Relaxed point defects in AgMg2GaTe4 (I-42m)

Each is one defect in a periodic cell, named by the atoms that it adds and removes. Nearby atoms may have rearranged, and its site needn't be the most stable one. Unless it was free, the lattice is the bulk crystal's, which may come from another functional.

Bi in place of one Te atom (Ag16BiGa16Mg32Te63, atomic moments summing to 0.6 μB), relaxed in r2SCAN+rVV10:
128
Lattice="0 -12.8064 -12.3984 -12.8064 0 -12.3984 12.8064 0 -12.3984" pbc="T T T"
Ag 0.007 -12.792 -37.16
Bi 1.582 -11.228 -32.567
Ga 0.056 -12.752 -30.986
Ag -3.215 -9.628 -30.96
Te -1.569 -11.311 -29.476
Te 4.844 -11.347 -29.541
Te 1.456 -7.953 -29.532
Mg -0.056 -9.645 -27.895
Mg 6.375 -9.645 -27.926
Mg 3.164 -6.426 -27.92
Te -4.729 -11.13 -26.299
Te 1.664 -11.144 -26.311
Te 8.072 -11.146 -26.305
Te -1.677 -8.072 -26.29
Te 4.701 -8.106 -26.332
Te 1.66 -4.733 -26.302
Ga -3.204 -9.607 -24.799
Ga 3.186 -9.619 -24.805
Ga 9.602 -9.611 -24.801
Ag -0.008 -6.399 -24.785
Ag 6.376 -6.427 -24.828
Ga -3.194 -3.19 -24.786
Ga 3.192 -3.199 -24.8
Te -8.042 -11.126 -23.336
Te -1.678 -11.138 -23.304
Te 4.723 -11.137 -23.307
Te 11.14 -11.105 -23.28
Te -4.719 -8.065 -23.305
Te 1.669 -8.081 -23.308
Te 8.049 -8.089 -23.322
Te 4.714 -4.756 -23.322
Te -1.662 -4.714 -23.292
Te 1.697 -1.659 -23.282
Mg -6.385 -9.611 -21.722
Mg -0.004 -9.607 -21.703
Mg 6.396 -9.615 -21.696
Mg -3.189 -6.396 -21.7
Mg 3.191 -6.411 -21.696
Mg 0 -3.174 -21.679
Mg -3.178 0.001 -21.68
Te -4.882 -11.293 -20.106
Te 1.523 -11.282 -20.102
Te 7.926 -11.284 -20.097
Te -7.906 -7.905 -20.142
Te -1.53 -7.937 -20.097
Te 4.872 -7.935 -20.097
Te 11.186 -7.888 -20.078
Te -4.863 -4.861 -20.098
Te 1.52 -4.88 -20.098
Te 7.923 -4.886 -20.089
Te 4.923 -1.628 -20.084
Te -1.506 -1.505 -20.071
Ag -3.208 -9.613 -18.598
Ag 3.196 -9.608 -18.593
Ga -6.391 -6.386 -18.599
Ga -0.004 -6.405 -18.598
Ga 6.394 -6.413 -18.588
Ga 12.749 -6.377 -18.625
Ag -3.19 -3.184 -18.594
Ag 3.177 -3.216 -18.563
Ag 9.598 -3.204 -18.595
Ga 6.422 -0.056 -18.631
Ag -9.503 -9.489 -18.509
Te -1.531 -11.281 -17.104
Te 4.872 -11.28 -17.104
Te -4.899 -7.952 -17.111
Te 1.523 -7.935 -17.104
Te 7.922 -7.935 -17.093
Te -7.954 -4.892 -17.11
Te -1.547 -4.891 -17.105
Te 4.872 -4.884 -17.093
Te 11.267 -4.86 -17.081
Te 1.497 -1.571 -17.076
Te -4.897 -1.547 -17.103
Te 7.938 -1.535 -17.083
Mg 3.197 -12.805 -15.503
Mg 0.001 -9.61 -15.502
Mg 6.398 -9.611 -15.499
Mg -3.218 -6.423 -15.507
Mg 3.195 -6.408 -15.501
Mg 9.594 -6.407 -15.492
Mg -6.426 -3.217 -15.502
Mg -0.017 -3.226 -15.494
Mg 6.399 -3.212 -15.492
Mg 12.8 -3.188 -15.488
Mg 3.162 -0.054 -15.499
Mg -3.227 -0.02 -15.494
Te 1.674 -11.136 -13.898
Te -1.682 -8.087 -13.909
Te 4.728 -8.076 -13.904
Te -4.738 -4.74 -13.907
Te 1.678 -4.731 -13.901
Te 8.085 -4.721 -13.886
Te -8.088 -1.678 -13.906
Te -1.686 -1.686 -13.906
Te 4.735 -1.675 -13.892
Te 11.144 -1.658 -13.873
Ga 3.203 -9.604 -12.408
Ag -0.018 -6.395 -12.422
Ag 6.402 -6.401 -12.397
Ga -3.208 -3.208 -12.414
Ga 3.197 -3.201 -12.403
Ag -6.396 -0.015 -12.42
Ag -0.012 -0.009 -12.399
Ag 6.405 -0.003 -12.388
Te 1.682 -8.04 -10.941
Te -1.689 -4.74 -10.916
Te 4.736 -4.719 -10.908
Te -4.738 -1.687 -10.917
Te 1.668 -1.675 -10.907
Te 8.088 -1.659 -10.894
Mg -0.045 -9.461 -9.294
Mg -3.251 -6.389 -9.336
Mg 3.191 -6.385 -9.325
Mg -6.384 -3.256 -9.339
Mg -0.012 -3.206 -9.315
Mg 6.409 -3.19 -9.304
Mg -9.458 -0.05 -9.296
Mg -3.206 -0.014 -9.315
Mg 3.199 -0.004 -9.304
Te 1.514 -4.879 -7.705
Te -1.531 -1.533 -7.703
Te 4.872 -1.53 -7.699
Ag 3.192 -3.203 -6.2
Ga -0.004 -0.002 -6.203
Ga 6.4 -0.002 -6.2
Te 1.522 -1.531 -4.705
Mg -3.191 -0.005 -3.092

Co in place of one Ga atom (Ag6CoGa5Mg12Te24, atomic moments summing to 1.9 μB), loosely relaxed in r2SCAN+rVV10:
48
Lattice="3.2016 -9.6048 -6.1992 3.2016 9.6048 -6.1992 9.6048 -3.2016 6.1992" pbc="T T T"
Ag 6.406 0 -12.36
Mg 6.366 -3.179 -9.285
Mg 6.447 3.165 -9.278
Te 7.92 -4.856 -7.686
Te 4.909 -1.495 -7.664
Te 11.263 -1.531 -7.689
Te 7.922 1.484 -7.66
Te 4.885 4.839 -7.687
Ga 6.398 -6.407 -6.207
Ag 3.225 -3.192 -6.242
Ag 9.561 -3.16 -6.155
Co 6.402 0.011 -6.229
Ag 3.243 3.153 -6.163
Ga 6.4 6.394 -6.19
Te 7.938 -7.937 -4.721
Te 4.865 -4.886 -4.708
Te 11.271 -4.88 -4.713
Te 14.327 -1.529 -4.675
Te 7.851 -1.444 -4.706
Te 4.946 1.448 -4.694
Te 11.286 1.532 -4.71
Te 7.942 4.862 -4.703
Te 4.882 7.919 -4.679
Mg 6.396 -9.573 -3.096
Mg 9.598 -6.411 -3.112
Mg 6.383 -3.183 -3.121
Mg 12.823 -3.25 -3.089
Mg 3.187 0.008 -3.11
Mg 9.612 -0.008 -3.116
Mg 6.385 3.209 -3.102
Mg 12.82 3.189 -3.096
Mg 9.597 6.396 -3.094
Te 11.131 -8.079 -1.505
Te 8.073 -4.718 -1.529
Te 4.709 -1.678 -1.501
Te 11.151 -1.683 -1.494
Te 1.657 1.666 -1.497
Te 8.079 1.67 -1.513
Te 11.15 4.733 -1.496
Ga 9.612 -9.612 -0.002
Ag 6.407 -6.411 -0.049
Ga 9.598 -3.205 -0.01
Ag 6.408 -0.011 -0.027
Ga 9.609 3.195 -0.025
Te 11.13 -4.743 1.485
Te 8.068 -1.683 1.497
Te 11.14 1.66 1.495
Mg 9.598 -0.006 3.094

Co in place of one Ga atom (Ag6CoGa5Mg12Te24, charge +2, atomic moments summing to 1.9 μB), loosely relaxed in r2SCAN+rVV10:
48
Lattice="3.2016 -9.6048 -6.1992 3.2016 9.6048 -6.1992 9.6048 -3.2016 6.1992" pbc="T T T"
Mg 6.39 -3.22 -9.266
Mg 9.583 -0.008 -9.25
Mg 6.402 3.196 -9.272
Te 7.946 -4.877 -7.663
Te 11.268 -1.54 -7.654
Te 4.866 4.869 -7.672
Te 4.928 -1.504 -7.574
Te 7.891 1.499 -7.57
Ga 6.421 -6.458 -6.221
Ag 3.203 -3.232 -6.204
Ag 9.621 -3.214 -6.159
Co 6.404 0.005 -6.212
Ga 12.829 -0.02 -6.182
Ag 3.197 3.208 -6.171
Te 7.875 -1.457 -4.782
Te 4.955 1.48 -4.79
Te 7.908 -7.96 -4.666
Te 4.873 -4.919 -4.734
Te 11.29 -4.905 -4.684
Te 14.354 -1.562 -4.668
Te 11.286 1.537 -4.728
Te 7.932 4.899 -4.729
Te 4.85 7.937 -4.67
Mg 6.364 -3.188 -3.153
Mg 3.2 -0.014 -3.165
Mg 9.599 -6.43 -3.096
Mg 12.812 -3.239 -3.065
Mg 9.614 0.008 -3.129
Mg 6.412 3.222 -3.127
Mg 9.596 6.402 -3.095
Te 11.144 -8.101 -1.491
Te 8.062 -4.707 -1.549
Te 11.146 -1.665 -1.487
Te 4.736 -1.641 -1.512
Te 1.688 1.647 -1.536
Te 8.051 1.651 -1.513
Te 11.147 4.744 -1.493
Ag 6.431 -6.366 -0.025
Ga 3.189 -3.166 -0.01
Ga 9.576 -3.184 -0.024
Ag 0.026 0.013 -0.003
Ag 6.392 0.013 0.016
Ga 9.605 3.193 -0.049
Te 11.121 -4.74 1.442
Te 8.057 -1.678 1.494
Te 11.127 1.677 1.502
Mg 9.602 -6.4 3.093
Mg 9.604 -0.022 3.083

Co in place of one Ga atom (Ag6CoGa5Mg12Te24, charge -2, atomic moments summing to 1.9 μB), relaxed in r2SCAN+rVV10:
48
Lattice="3.2016 -9.6048 -6.1992 3.2016 9.6048 -6.1992 9.6048 -3.2016 6.1992" pbc="T T T"
Ag 6.396 -0.006 -12.352
Mg 6.334 -3.187 -9.267
Te 7.928 -4.855 -7.691
Te 4.837 -1.566 -7.698
Te 11.243 -1.555 -7.693
Te 7.939 1.527 -7.658
Te 4.88 4.862 -7.688
Co 6.378 -0.032 -6.334
Ga 6.391 -6.378 -6.206
Ga 12.773 -0.037 -6.184
Ag 9.509 -3.136 -6.085
Ag 3.3 3.142 -6.077
Te 7.945 -7.933 -4.733
Te 4.872 -4.857 -4.698
Te 11.261 -4.875 -4.734
Te 14.325 -1.522 -4.658
Te 7.849 -1.433 -4.721
Te 4.976 1.442 -4.725
Te 11.271 1.52 -4.683
Te 7.93 4.869 -4.676
Te 4.887 7.924 -4.657
Mg 6.483 -3.16 -3.154
Mg 6.378 -9.523 -3.057
Mg 9.604 -6.397 -3.117
Mg 12.819 -3.276 -3.069
Mg 9.582 -0.098 -3.135
Mg 3.26 0.081 -3.143
Mg 6.32 3.166 -3.135
Mg 12.822 3.188 -3.095
Mg 9.6 6.409 -3.096
Mg 3.283 -6.433 -3.048
Te 8.09 1.673 -1.553
Te 11.09 -8.116 -1.51
Te 8.104 -4.719 -1.496
Te 4.721 -1.691 -1.53
Te 11.189 -1.656 -1.48
Te 1.656 1.663 -1.487
Te 11.14 4.727 -1.497
Ag 12.774 -6.425 -0.058
Ag 6.412 -0.005 -0.06
Ag 6.406 -6.394 -0.044
Ga 3.208 -3.195 0.009
Ga 9.651 -3.195 -0.012
Ga 9.584 3.179 -0.011
Te 11.147 -4.726 1.522
Te 8.082 -1.676 1.489
Te 11.137 1.656 1.472
Mg 9.614 0.004 3.095

Co in place of one Ga atom (Ag6CoGa5Mg12Te24, charge -1, atomic moments summing to 2.6 μB), relaxed in r2SCAN+rVV10:
48
Lattice="3.2016 -9.6048 -6.1992 3.2016 9.6048 -6.1992 9.6048 -3.2016 6.1992" pbc="T T T"
Ag 6.398 -0.008 -12.366
Mg 6.361 -3.181 -9.267
Mg 6.451 3.176 -9.273
Te 7.929 -4.865 -7.692
Te 4.912 -1.494 -7.676
Te 11.271 -1.533 -7.706
Te 7.907 1.494 -7.679
Te 4.876 4.861 -7.704
Ga 6.397 -6.395 -6.205
Ag 9.576 -3.171 -6.154
Co 6.408 0.003 -6.188
Ga 12.799 -0.012 -6.192
Ag 3.231 3.172 -6.153
Ga 6.4 6.399 -6.201
Te 7.939 -7.937 -4.72
Te 4.869 -4.872 -4.705
Te 11.278 -4.876 -4.71
Te 7.899 -1.5 -4.705
Te 14.325 -1.525 -4.676
Te 4.905 1.497 -4.704
Te 11.272 1.523 -4.697
Te 7.929 4.865 -4.699
Te 4.884 7.918 -4.678
Mg 6.385 -9.561 -3.079
Mg 9.601 -6.402 -3.111
Mg 12.829 -3.25 -3.07
Mg 6.436 -3.188 -3.127
Mg 9.594 -0.054 -3.122
Mg 3.218 0.04 -3.123
Mg 6.356 3.186 -3.118
Mg 9.599 6.397 -3.103
Te 11.122 -8.086 -1.505
Te 8.077 -4.736 -1.498
Te 4.718 -1.686 -1.519
Te 11.15 -1.679 -1.494
Te 1.656 1.664 -1.491
Te 8.085 1.673 -1.529
Te 11.137 4.725 -1.499
Ag 12.828 -6.386 -0.059
Ag 6.383 -6.428 -0.045
Ga 9.62 -3.208 -0.007
Ag 6.407 -0.008 -0.041
Ga 9.595 3.19 -0.008
Te 11.141 -4.737 1.501
Te 8.076 -1.68 1.493
Te 11.135 1.671 1.492
Mg 9.612 -6.413 3.096
Mg 9.606 -0.001 3.096

Co in place of one Ga atom (Ag6CoGa5Mg12Te24, charge +1, atomic moments summing to 1.2 μB), loosely relaxed in r2SCAN+rVV10:
48
Lattice="3.2016 -9.6048 -6.1992 3.2016 9.6048 -6.1992 9.6048 -3.2016 6.1992" pbc="T T T"
Mg 6.396 -3.223 -9.265
Mg 6.411 3.164 -9.255
Mg 9.583 -0.011 -9.243
Te 7.945 -4.898 -7.672
Te 11.275 -1.547 -7.662
Te 4.878 4.858 -7.674
Te 4.92 -1.524 -7.598
Te 7.908 1.493 -7.568
Ga 6.414 -6.456 -6.206
Ag 9.595 -3.201 -6.164
Co 6.403 -0.018 -6.233
Ga 12.829 -0.027 -6.179
Ag 3.23 3.168 -6.162
Te 7.863 -1.456 -4.767
Te 4.973 1.454 -4.77
Te 7.913 -7.962 -4.663
Te 4.864 -4.925 -4.718
Te 11.285 -4.899 -4.688
Te 14.353 -1.564 -4.668
Te 11.294 1.53 -4.716
Te 7.941 4.889 -4.712
Te 4.857 7.935 -4.669
Mg 3.208 -0.02 -3.16
Mg 9.599 -6.423 -3.095
Mg 12.82 -3.251 -3.066
Mg 6.361 -3.191 -3.144
Mg 9.613 -0.002 -3.127
Mg 6.425 3.193 -3.121
Mg 9.609 6.394 -3.09
Te 11.135 -8.105 -1.496
Te 8.063 -4.706 -1.538
Te 4.723 -1.658 -1.508
Te 11.147 -1.675 -1.497
Te 1.693 1.646 -1.537
Te 8.075 1.651 -1.502
Te 11.153 4.729 -1.498
Ag 6.43 -6.382 -0.025
Ag 12.811 -6.433 -0.015
Ga 3.194 -3.184 0.008
Ga 9.582 -3.187 -0.018
Ag 0.023 0.009 -0.004
Ag 6.39 0.005 0.004
Ga 9.617 3.19 -0.028
Te 11.124 -4.744 1.449
Te 8.063 -1.677 1.498
Te 11.146 1.66 1.502
Mg 9.616 -6.412 3.098
Mg 9.608 -0.018 3.089

P in place of one Te atom (Ag6Ga6Mg12PTe23, charge +1), relaxed in r2SCAN+rVV10:
48
Lattice="3.2016 -9.6048 -6.1992 3.2016 9.6048 -6.1992 9.6048 -3.2016 6.1992" pbc="T T T"
Mg 6.521 -3.223 -9.341
Mg 9.365 -0.05 -9.223
Mg 6.336 2.97 -9.208
Te 5.429 -0.965 -7.981
P 7.253 0.861 -8.044
Te 11.207 -1.542 -7.788
Te 4.891 4.84 -7.767
Te 7.885 -4.84 -7.56
Ga 6.353 -6.453 -6.151
Ag 9.667 -3.181 -6.177
Ag 3.241 3.309 -6.145
Ga 6.698 0.324 -5.862
Te 14.297 -1.502 -4.856
Te 4.884 7.876 -4.829
Te 11.312 -4.865 -4.667
Te 11.247 1.472 -4.735
Te 7.863 4.818 -4.721
Te 7.802 -7.991 -4.6
Te 4.851 -5.003 -4.55
Te 8.016 -1.509 -4.618
Te 4.876 1.627 -4.59
Mg 9.574 -6.413 -3.179
Mg 12.801 -3.082 -3.183
Mg 9.573 6.372 -3.156
Mg 6.377 -3.175 -3.117
Mg 3.236 -0.014 -3.055
Mg 9.636 0.027 -2.972
Mg 6.389 3.262 -2.937
Te 11.083 -8.099 -1.596
Te 8.148 -4.661 -1.581
Te 11.119 4.702 -1.56
Te 4.785 -1.661 -1.476
Te 1.67 1.664 -1.515
Te 11.234 -1.627 -1.437
Te 8.064 1.684 -1.406
Ga 9.542 -9.619 -0.122
Ga 3.221 -3.232 -0.091
Ga 9.651 -3.166 -0.029
Ga 9.638 3.227 0.023
Ag 6.366 0.042 0.101
Ag 6.754 -6.052 0.302
Ag 12.441 -6.854 0.418
Te 11.168 -4.698 1.492
Te 8.086 -1.705 1.484
Te 11.136 1.714 1.567
Mg 9.608 -6.427 3.038
Mg 9.611 -0.034 3.077
Ag 9.584 -3.234 6.13

P in place of one Te atom (Ag6Ga6Mg12PTe23, atomic moments summing to 0.6 μB), relaxed in r2SCAN+rVV10:
48
Lattice="3.2016 -9.6048 -6.1992 3.2016 9.6048 -6.1992 9.6048 -3.2016 6.1992" pbc="T T T"
Ag 6.394 0.004 -12.356
Mg 6.388 -3.207 -9.287
Mg 9.486 0.103 -9.069
Mg 6.556 3.091 -9.053
Te 7.921 -4.879 -7.667
Te 4.916 -1.487 -7.681
Te 11.307 -1.541 -7.704
Te 4.865 4.894 -7.728
P 7.898 1.453 -7.643
Ag 9.425 3.036 -6.473
Ga 6.528 0.138 -6.312
Ga 6.398 -6.421 -6.158
Ag 3.25 -3.188 -6.182
Ag 9.606 -3.173 -6.187
Ag 3.21 3.213 -6.212
Te 11.198 1.52 -4.811
Te 7.904 4.822 -4.803
Te 4.837 -4.93 -4.652
Te 11.26 -4.882 -4.688
Te 7.907 -1.504 -4.722
Te 4.895 1.53 -4.742
Te 7.877 -7.974 -4.633
Te 14.379 -1.49 -4.604
Te 4.893 7.962 -4.622
Mg 9.576 -6.416 -3.09
Mg 6.373 -3.188 -3.135
Mg 12.81 -3.217 -3.094
Mg 3.208 0.025 -3.138
Mg 9.568 -0.005 -3.118
Mg 6.366 3.211 -3.114
Mg 9.581 6.359 -3.149
Te 11.15 -8.063 -1.485
Te 8.03 -4.734 -1.487
Te 4.712 -1.654 -1.516
Te 11.12 -1.666 -1.516
Te 1.674 1.66 -1.492
Te 8.051 1.679 -1.507
Te 11.126 4.729 -1.493
Ga 9.649 -9.633 0.007
Ga 3.159 -3.151 -0.008
Ga 9.585 -3.183 -0.01
Ag 6.366 0.023 0.008
Ga 9.584 3.195 0.002
Te 11.12 -4.72 1.48
Te 8.058 -1.667 1.496
Te 11.123 1.67 1.496
Mg 9.559 -6.408 3.045
Mg 9.606 -0.007 3.11

P in place of one Te atom (Ag16Ga16Mg32PTe63, charge -1), relaxed in r2SCAN+rVV10:
128
Lattice="0 -12.8064 -12.3984 -12.8064 0 -12.3984 12.8064 0 -12.3984" pbc="T T T"
Ag 0.006 -12.8 -37.128
Mg 3.03 -12.666 -33.907
Mg 0.145 -9.779 -33.906
P 1.495 -11.315 -32.534
Ga 0.191 -12.617 -31.189
Ag 2.954 -9.846 -31.213
Ga 6.374 -12.795 -30.991
Ag -3.157 -9.601 -30.973
Ga 0.009 -6.429 -30.992
Te -1.463 -11.29 -29.543
Te 4.84 -11.235 -29.54
Te 1.567 -7.963 -29.539
Mg -9.603 -12.797 -27.883
Mg -3.156 -12.771 -27.942
Mg -6.401 -9.597 -27.885
Mg -0.002 -9.597 -27.934
Mg 6.397 -9.622 -27.909
Mg -3.198 -6.402 -27.894
Mg 3.185 -6.411 -27.909
Mg -0.002 -3.204 -27.887
Te -4.723 -11.141 -26.3
Te 1.678 -11.128 -26.316
Te 8.087 -11.126 -26.286
Te -1.668 -8.074 -26.294
Te 4.735 -8.072 -26.304
Te 1.681 -4.72 -26.287
Ag -6.421 -12.782 -24.762
Ag 0.004 -12.799 -24.799
Ga -3.209 -9.597 -24.801
Ga 3.201 -9.605 -24.817
Ga 9.629 -9.611 -24.77
Ag -6.406 -6.401 -24.784
Ag -0.002 -6.392 -24.781
Ag 6.406 -6.399 -24.785
Ga 3.196 -3.178 -24.772
Ga -9.611 -9.609 -24.746
Te -8.123 -11.168 -23.251
Te -1.675 -11.129 -23.304
Te 4.73 -11.124 -23.3
Te 11.157 -11.103 -23.254
Te -4.741 -8.083 -23.288
Te 1.682 -8.075 -23.301
Te 8.082 -8.071 -23.295
Te -1.675 -4.724 -23.29
Te 4.735 -4.724 -23.294
Te 1.704 -1.651 -23.255
Mg -3.209 -12.797 -21.695
Mg -6.445 -9.608 -21.691
Mg 0.001 -9.601 -21.702
Mg 6.415 -9.606 -21.691
Mg -9.611 -6.44 -21.693
Mg -3.208 -6.402 -21.695
Mg 3.202 -6.393 -21.69
Mg -6.401 -3.207 -21.697
Mg -0.012 -3.164 -21.689
Mg -3.161 -0.015 -21.689
Te -4.883 -11.273 -20.097
Te 1.531 -11.275 -20.095
Te 7.951 -11.276 -20.096
Te 11.32 -7.951 -20.119
Te -1.525 -7.929 -20.096
Te 4.883 -7.926 -20.094
Te -4.882 -4.88 -20.088
Te 1.533 -4.856 -20.094
Te 7.936 -4.872 -20.104
Te -1.477 -1.48 -20.077
Te 4.859 -1.49 -20.118
Te -7.986 -7.982 -20.049
Ga -0.001 -12.805 -18.595
Ga 6.415 -12.8 -18.605
Ag -3.209 -9.602 -18.584
Ag 3.207 -9.597 -18.578
Ga -6.434 -6.423 -18.613
Ga 0.006 -6.391 -18.604
Ga 6.412 -6.394 -18.59
Ag -9.608 -3.204 -18.587
Ag -3.171 -3.171 -18.614
Ag 3.204 -3.154 -18.572
Ag 9.601 -3.2 -18.574
Te -1.526 -11.276 -17.094
Te 4.884 -11.278 -17.096
Te -4.882 -7.923 -17.097
Te 1.528 -7.923 -17.094
Te 7.938 -7.933 -17.101
Te -7.929 -4.873 -17.094
Te -1.52 -4.866 -17.102
Te 4.874 -4.869 -17.101
Te 11.287 -4.882 -17.099
Te -4.865 -1.519 -17.102
Te 1.516 -1.464 -17.142
Te 7.922 -1.515 -17.097
Mg 0.008 -9.604 -15.484
Mg -3.194 -6.402 -15.502
Mg 3.209 -6.4 -15.486
Mg -6.399 -3.193 -15.501
Mg 0.034 -3.159 -15.542
Mg 6.405 -3.198 -15.496
Mg 3.21 -0.001 -15.536
Mg 9.604 -0.002 -15.488
Te 1.675 -11.132 -13.879
Te -1.669 -8.073 -13.892
Te 4.72 -8.086 -13.879
Te -4.724 -4.726 -13.902
Te 1.664 -4.723 -13.899
Te 8.08 -4.726 -13.894
Te -8.073 -1.669 -13.892
Te -1.666 -1.666 -13.919
Te 4.732 -1.667 -13.897
Te 11.145 -1.662 -13.881
Ag 0.021 -6.421 -12.361
Ga -3.191 -3.189 -12.412
Ga 3.205 -3.203 -12.404
Ga 9.61 -3.195 -12.395
Ag 6.411 0 -12.383
Te 1.637 -8.122 -10.851
Te -1.672 -4.724 -10.906
Te 4.72 -4.735 -10.891
Te -4.725 -1.67 -10.907
Te 1.675 -1.671 -10.905
Te 8.082 -1.673 -10.892
Mg -3.177 -6.416 -9.289
Mg -6.413 -3.179 -9.289
Mg 0.006 -3.205 -9.297
Mg 3.206 0.001 -9.302
Te 1.529 -4.88 -7.7
Te -1.529 -1.526 -7.699
Te 4.878 -1.526 -7.697
Te 1.527 -1.523 -4.694
